Relaxed structures from a DFT study of Al at the (11-21)[1-100] symmetric tilt grain boundary in hcp Ru

They can include metastable forms and reference structures, such as a clean host or a free molecule. Learned potentials proposed many of the starting structures, and made any amorphous part.

A bicrystal and its third vector (AlRu159), relaxed in r2SCAN:
160
Lattice="9.3673 0 0.0076 -4.6836 8.9433 -0.0087 0.0211 -0.014 25.8819" pbc="T T T"
Ru 1.082 0.308 0.699
Ru 5.766 0.308 0.699
Ru -1.26 4.777 0.697
Ru 3.419 4.778 0.702
Ru 0.166 2.72 1.37
Ru 4.847 2.721 1.369
Ru -2.177 7.191 1.369
Ru 2.507 7.192 1.369
Ru 3.352 0.712 1.949
Ru 8.037 0.711 1.947
Ru 1.011 5.185 1.947
Ru 5.693 5.186 1.946
Ru 2.493 3.14 2.601
Ru 7.179 3.142 2.6
Ru 0.153 7.612 2.601
Ru 4.836 7.612 2.6
Ru 0.988 1.099 3.256
Ru 5.67 1.101 3.257
Ru -1.354 5.569 3.256
Ru 3.329 5.569 3.253
Ru 0.195 3.555 3.89
Ru 4.881 3.558 3.888
Ru -2.145 8.028 3.888
Ru 2.537 8.029 3.887
Ru 3.316 1.527 4.538
Ru 7.999 1.529 4.537
Ru 0.973 6 4.537
Ru 5.658 6.002 4.537
Ru 2.534 3.971 5.188
Ru 7.22 3.968 5.189
Ru 0.193 8.44 5.189
Ru 4.875 8.441 5.191
Ru 0.976 1.94 5.834
Ru 5.658 1.939 5.835
Ru -1.366 6.41 5.836
Ru 3.316 6.411 5.836
Ru 0.191 4.379 6.475
Ru 4.872 4.376 6.476
Ru -2.153 8.852 6.466
Ru 2.532 8.853 6.47
Ru 3.319 2.346 7.107
Ru 8.003 2.346 7.127
Ru 0.976 6.812 7.112
Ru 5.661 6.814 7.109
Ru 0.194 0.31 7.75
Ru 4.872 0.301 7.754
Ru -2.152 4.787 7.755
Ru 2.533 4.784 7.757
Ru 0.973 2.756 8.402
Ru 5.657 2.751 8.396
Ru -1.368 7.225 8.407
Ru 3.316 7.216 8.404
Ru 4.881 5.198 9.047
Ru 2.538 0.722 9.061
Ru 7.219 0.717 9.053
Ru 0.192 5.188 9.056
Ru -1.365 3.161 9.681
Ru 3.333 3.167 9.721
Ru 0.974 7.642 9.691
Ru -3.712 7.653 9.694
Ru 4.857 1.138 10.325
Ru 0.173 1.151 10.331
Ru -2.174 5.635 10.35
Ru 2.509 5.626 10.34
Ru 1.015 3.567 10.97
Ru 5.67 3.552 10.959
Ru -1.33 8.027 11.012
Ru 3.366 8.042 10.996
Ru 2.511 1.539 11.637
Ru 0.186 6.031 11.607
Ru 4.864 5.995 11.618
Ru 7.198 1.529 11.671
Ru 3.363 4.01 12.22
Ru -3.674 8.492 12.206
Ru 1.02 8.482 12.211
Al -1.24 4.022 12.263
Ru 0.072 1.922 12.906
Ru 4.752 1.918 12.9
Ru -2.312 6.442 12.932
Ru 2.399 6.405 12.933
Ru 5.976 4.128 13.586
Ru 1.341 4.134 13.675
Ru -1.021 8.616 13.666
Ru 3.642 8.599 13.654
Ru 2.222 1.718 14.31
Ru 6.917 1.731 14.295
Ru -0.12 6.181 14.27
Ru 4.579 6.197 14.287
Ru -0.967 3.726 14.898
Ru 3.715 3.731 14.879
Ru -3.315 8.195 14.89
Ru 1.36 8.202 14.888
Ru -0.118 1.298 15.541
Ru -2.464 5.765 15.535
Ru 4.563 1.302 15.551
Ru 2.214 5.776 15.553
Ru 1.399 3.337 16.196
Ru 6.084 3.337 16.182
Ru -0.945 7.807 16.187
Ru 3.74 7.808 16.194
Ru 2.188 0.883 16.829
Ru 6.869 0.884 16.827
Ru -0.151 5.364 16.828
Ru 4.531 5.352 16.82
Ru -0.933 2.916 17.468
Ru 3.754 2.915 17.482
Ru -3.276 7.379 17.473
Ru 1.408 7.382 17.479
Ru -0.152 0.469 18.13
Ru 4.53 0.47 18.128
Ru -2.496 4.942 18.126
Ru 2.191 4.941 18.131
Ru 1.409 2.5 18.777
Ru 6.091 2.501 18.77
Ru -0.936 6.971 18.775
Ru 3.75 6.972 18.775
Ru 2.192 0.06 19.416
Ru 6.877 0.063 19.413
Ru -0.15 4.532 19.414
Ru 4.535 4.535 19.416
Ru -3.278 6.568 20.049
Ru -0.936 2.096 20.052
Ru 3.747 2.097 20.051
Ru 1.405 6.57 20.051
Ru 2.19 4.131 20.693
Ru 6.875 4.129 20.69
Ru -0.152 8.601 20.693
Ru 4.533 8.601 20.691
Ru 1.407 1.688 21.338
Ru 6.091 1.689 21.337
Ru -0.934 6.159 21.339
Ru 3.749 6.16 21.34
Ru -0.153 3.72 21.993
Ru 4.53 3.718 21.992
Ru -2.495 8.19 21.992
Ru 2.188 8.191 21.992
Ru 3.751 1.274 22.641
Ru 8.437 1.273 22.638
Ru 1.411 5.744 22.64
Ru 6.093 5.744 22.639
Ru 2.205 3.289 23.274
Ru 6.889 3.288 23.272
Ru -0.136 7.759 23.273
Ru 4.547 7.76 23.274
Ru 1.366 0.861 23.929
Ru 6.049 0.861 23.928
Ru -0.976 5.333 23.928
Ru 3.708 5.334 23.928
Ru -0.119 2.901 24.577
Ru 4.565 2.902 24.577
Ru -2.459 7.373 24.576
Ru 2.224 7.373 24.576
Ru 3.718 0.438 25.157
Ru 8.399 0.439 25.159
Ru 1.376 4.911 25.156
Ru 6.062 4.911 25.153
Ru 2.285 2.52 25.834
Ru 6.965 2.521 25.833
Ru -0.058 6.992 25.835
Ru 4.627 6.991 25.836
